Relaxed structures from a DFT study of gaseous VCl; name: vanadium monochloride

They can include metastable forms and fragments. An ion may have rearranged or come apart. Learned potentials proposed many of the starting structures.

The neutral form of VCl (1 Cl and 1 V atoms, quintet), relaxed in ωB97X-D3(BJ):
2
pbc="F F F"
V 0.038 -0.389 -1.048
Cl -0.038 0.389 1.048

The cation of VCl (1 Cl and 1 V atoms, charge +1, quartet), relaxed in ωB97X-D3(BJ):
2
pbc="F F F"
V 0.038 -0.37 -0.996
Cl -0.038 0.37 0.996

The anion of VCl (1 Cl and 1 V atoms, charge -1, quartet), relaxed in ωB97X-D3(BJ):
2
pbc="F F F"
V 0.035 -0.397 -1.1
Cl -0.035 0.397 1.1
